Relaxed structures from a DFT study of TiBr4 adsorbed on Si-terminated C54-TiSi2(111)

They can include metastable forms and reference structures, such as a clean host or a free molecule. Learned potentials proposed many of the starting structures, and made any amorphous part.

A slab (Br4Si48Ti25), relaxed in rev-vdW-DF2 with the first 30 atoms held:
77
Lattice="11.8869 0 0 -3.2621 11.4608 0 0 0 22.5" pbc="T T F"
Si 0.07 2.651 6
Si 6.014 2.651 6
Si 2.945 6.471 6
Si 8.889 6.471 6
Si -0.123 10.292 6
Si 5.82 10.292 6
Si 3.042 1.896 6.934
Si 8.986 1.896 6.934
Si -0.026 5.716 6.934
Si 5.917 5.716 6.934
Si 2.849 9.536 6.934
Si 8.792 9.536 6.934
Ti 5.072 0.384 7.256
Ti 11.016 0.384 7.256
Ti 2.004 4.204 7.256
Ti 7.947 4.204 7.256
Ti -1.065 8.024 7.256
Ti 4.879 8.024 7.256
Ti -0.968 3.448 8.19
Ti 4.975 3.448 8.19
Ti 1.907 7.269 8.19
Ti 7.85 7.269 8.19
Ti -1.162 11.089 8.19
Ti 4.782 11.089 8.19
Si 1.062 1.936 8.512
Si 7.005 1.936 8.512
Si 3.937 5.757 8.512
Si 9.88 5.757 8.512
Si 0.868 9.577 8.512
Si 6.812 9.577 8.512
Si 3.966 1.233 9.449
Si -2.148 8.851 9.45
Si 9.939 1.212 9.454
Si 6.875 5.037 9.452
Si 0.912 5.052 9.455
Si 3.796 8.86 9.461
Si 2.881 3.487 9.736
Si 8.875 3.459 9.724
Si -0.156 7.281 9.726
Si 5.793 7.277 9.725
Si 2.701 11.118 9.743
Si 8.667 11.095 9.725
Si -0.04 2.719 10.529
Si 5.928 2.723 10.538
Si 2.821 6.524 10.534
Si 8.77 6.518 10.544
Si -0.246 10.348 10.493
Si 5.719 10.353 10.544
Ti 7.937 1.192 11.14
Ti -1.074 5.005 11.134
Ti 4.884 5.029 11.129
Ti 1.782 8.827 11.128
Ti 7.734 8.814 11.115
Ti 1.98 1.16 11.158
Ti 10.845 0.434 11.882
Ti 7.834 4.29 11.871
Ti -1.223 8.076 11.888
Ti 4.774 8.086 11.895
Ti 4.974 0.432 12.035
Si 3.873 2.752 12.046
Ti 1.869 4.253 12.069
Si 0.754 6.585 12.23
Si -2.372 10.366 12.241
Si 3.666 10.361 12.166
Si 9.756 2.752 12.265
Si 6.703 6.565 12.276
Si -0.06 10.232 12.826
Si 0.186 2.499 12.875
Si 6.18 2.735 12.912
Si 9.031 6.426 12.91
Si 3.064 6.53 12.889
Si 5.971 10.221 12.92
Ti 3.764 2.29 14.522
Br 5.286 0.176 14.742
Br 2.154 4.323 14.804
Br 1.919 0.916 15.337
Br 5.318 3.477 15.947

A slab (Br4Si48Ti25), relaxed in rev-vdW-DF2 with the first 30 atoms held:
77
Lattice="11.8869 0 0 -3.2621 11.4608 0 0 0 22.5" pbc="T T F"
Si 0.07 2.651 6
Si 6.014 2.651 6
Si 2.945 6.471 6
Si 8.889 6.471 6
Si -0.123 10.292 6
Si 5.82 10.292 6
Si 3.042 1.896 6.934
Si 8.986 1.896 6.934
Si -0.026 5.716 6.934
Si 5.917 5.716 6.934
Si 2.849 9.536 6.934
Si 8.792 9.536 6.934
Ti 5.072 0.384 7.256
Ti 11.016 0.384 7.256
Ti 2.004 4.204 7.256
Ti 7.947 4.204 7.256
Ti -1.065 8.024 7.256
Ti 4.879 8.024 7.256
Ti -0.968 3.448 8.19
Ti 4.975 3.448 8.19
Ti 1.907 7.269 8.19
Ti 7.85 7.269 8.19
Ti -1.162 11.089 8.19
Ti 4.782 11.089 8.19
Si 1.062 1.936 8.512
Si 7.005 1.936 8.512
Si 3.937 5.757 8.512
Si 9.88 5.757 8.512
Si 0.868 9.577 8.512
Si 6.812 9.577 8.512
Si 3.971 1.238 9.441
Si 9.977 1.227 9.447
Si 0.915 5.037 9.443
Si 6.845 5.041 9.449
Si 3.772 8.843 9.454
Si -2.142 8.853 9.466
Si 2.922 3.477 9.71
Si 8.817 3.467 9.697
Si -0.151 7.278 9.727
Si 5.789 7.281 9.731
Si 2.676 11.117 9.73
Si 8.675 11.1 9.769
Si -0.002 2.724 10.521
Si 8.75 6.497 10.527
Si 5.72 10.324 10.501
Si -0.238 10.357 10.521
Si 5.916 2.683 10.623
Si 2.811 6.507 10.565
Ti 7.955 1.149 11.007
Ti 1.978 1.178 11.127
Ti -1.071 5.015 11.131
Ti 1.791 8.829 11.133
Ti 4.874 4.984 11.154
Ti 7.744 8.823 11.164
Ti 1.833 4.277 11.863
Ti 4.729 8.043 11.9
Ti -1.177 8.097 11.896
Ti 10.861 0.433 11.99
Ti 5.025 0.505 12.048
Ti 7.812 4.214 11.999
Si 9.8 2.705 12.056
Si 3.725 10.385 12.116
Si 3.794 2.732 12.162
Si 6.682 6.543 12.27
Si 0.761 6.578 12.262
Si -2.317 10.384 12.279
Si 0.219 2.619 12.892
Si 3.093 6.399 12.937
Si 9.001 6.495 12.87
Si 5.988 10.075 12.874
Si 0.019 10.266 12.86
Si 5.789 3.155 13.262
Ti 7.845 1.377 13.653
Br 8.759 3.54 14.639
Br 5.975 0.105 14.745
Br 9.966 0.199 14.843
Br 5.119 3.909 15.353

A slab (Br4Si48Ti25), relaxed in rev-vdW-DF2 with the first 30 atoms held:
77
Lattice="11.8869 0 0 -3.2621 11.4608 0 0 0 22.5" pbc="T T F"
Si 0.07 2.651 6
Si 6.014 2.651 6
Si 2.945 6.471 6
Si 8.889 6.471 6
Si -0.123 10.292 6
Si 5.82 10.292 6
Si 3.042 1.896 6.934
Si 8.986 1.896 6.934
Si -0.026 5.716 6.934
Si 5.917 5.716 6.934
Si 2.849 9.536 6.934
Si 8.792 9.536 6.934
Ti 5.072 0.384 7.256
Ti 11.016 0.384 7.256
Ti 2.004 4.204 7.256
Ti 7.947 4.204 7.256
Ti -1.065 8.024 7.256
Ti 4.879 8.024 7.256
Ti -0.968 3.448 8.19
Ti 4.975 3.448 8.19
Ti 1.907 7.269 8.19
Ti 7.85 7.269 8.19
Ti -1.162 11.089 8.19
Ti 4.782 11.089 8.19
Si 1.062 1.936 8.512
Si 7.005 1.936 8.512
Si 3.937 5.757 8.512
Si 9.88 5.757 8.512
Si 0.868 9.577 8.512
Si 6.812 9.577 8.512
Si 3.989 1.206 9.444
Si 6.846 5.046 9.442
Si 9.937 1.244 9.482
Si 0.939 5.038 9.455
Si -2.141 8.854 9.467
Si 3.807 8.854 9.452
Si 2.93 3.463 9.715
Si 8.811 3.481 9.719
Si -0.14 7.279 9.733
Si 5.792 7.285 9.713
Si 2.727 11.096 9.708
Si 8.659 11.105 9.758
Si 0.01 2.741 10.484
Si 8.772 6.508 10.537
Si -0.22 10.345 10.549
Si 5.868 2.726 10.554
Si 2.818 6.527 10.553
Si 5.706 10.376 10.565
Ti 2.011 1.19 11.15
Ti 7.898 1.203 11.098
Ti -1.055 5.009 11.142
Ti 4.851 5.003 11.097
Ti 1.827 8.837 11.149
Ti 7.736 8.813 11.167
Ti 4.939 0.4 11.87
Ti 1.923 4.268 11.879
Ti 4.741 8.05 11.877
Ti -1.16 8.065 11.901
Ti 7.812 4.184 12.03
Ti 10.881 0.383 12.056
Si 9.829 2.683 12.147
Si 3.91 2.732 12.242
Si 6.704 6.52 12.215
Si -2.267 10.337 12.209
Si 3.802 10.428 12.229
Si 0.79 6.558 12.258
Si 0.257 2.635 12.827
Si 3.121 6.406 12.924
Si 9.012 6.475 12.887
Si 0.043 10.206 12.92
Si 6.21 2.426 12.97
Si 6.043 9.938 13.036
Ti 8.661 0.793 14.082
Br 9.003 3.409 14.614
Br 11.194 0.622 14.753
Br 6.379 1.194 15.247
Br 5.449 9.983 15.498

A slab (Br4Si48Ti25), relaxed in rev-vdW-DF2 with the first 30 atoms held:
77
Lattice="11.8869 0 0 -3.2621 11.4608 0 0 0 22.5" pbc="T T F"
Si 0.07 2.651 6
Si 6.014 2.651 6
Si 2.945 6.471 6
Si 8.889 6.471 6
Si -0.123 10.292 6
Si 5.82 10.292 6
Si 3.042 1.896 6.934
Si 8.986 1.896 6.934
Si -0.026 5.716 6.934
Si 5.917 5.716 6.934
Si 2.849 9.536 6.934
Si 8.792 9.536 6.934
Ti 5.072 0.384 7.256
Ti 11.016 0.384 7.256
Ti 2.004 4.204 7.256
Ti 7.947 4.204 7.256
Ti -1.065 8.024 7.256
Ti 4.879 8.024 7.256
Ti -0.968 3.448 8.19
Ti 4.975 3.448 8.19
Ti 1.907 7.269 8.19
Ti 7.85 7.269 8.19
Ti -1.162 11.089 8.19
Ti 4.782 11.089 8.19
Si 1.062 1.936 8.512
Si 7.005 1.936 8.512
Si 3.937 5.757 8.512
Si 9.88 5.757 8.512
Si 0.868 9.577 8.512
Si 6.812 9.577 8.512
Si 3.989 1.206 9.445
Si 6.846 5.046 9.442
Si 9.937 1.243 9.483
Si 0.939 5.038 9.455
Si -2.14 8.854 9.468
Si 3.807 8.854 9.452
Si 2.93 3.462 9.716
Si 8.811 3.481 9.718
Si -0.14 7.279 9.733
Si 5.791 7.286 9.713
Si 2.727 11.096 9.709
Si 8.659 11.104 9.758
Si 0.009 2.74 10.484
Si 8.771 6.508 10.537
Si -0.22 10.344 10.549
Si 5.869 2.726 10.552
Si 2.818 6.527 10.552
Si 5.705 10.375 10.566
Ti 2.01 1.189 11.15
Ti 7.898 1.202 11.095
Ti -1.056 5.008 11.141
Ti 4.851 5.003 11.098
Ti 1.826 8.836 11.148
Ti 7.736 8.813 11.167
Ti 4.939 0.397 11.872
Ti 1.923 4.266 11.88
Ti 4.741 8.049 11.877
Ti -1.161 8.064 11.9
Ti 7.813 4.186 12.028
Ti 10.879 0.381 12.056
Si 9.827 2.683 12.146
Si 3.91 2.731 12.24
Si 6.704 6.52 12.215
Si -2.267 10.337 12.209
Si 3.805 10.427 12.231
Si 0.789 6.557 12.257
Si 0.254 2.636 12.827
Si 3.12 6.406 12.924
Si 9.011 6.475 12.888
Si 0.043 10.203 12.921
Si 6.211 2.429 12.966
Si 6.044 9.934 13.039
Ti 8.657 0.787 14.078
Br 8.99 3.404 14.613
Br 11.19 0.627 14.752
Br 6.372 1.169 15.236
Br 5.462 9.972 15.498
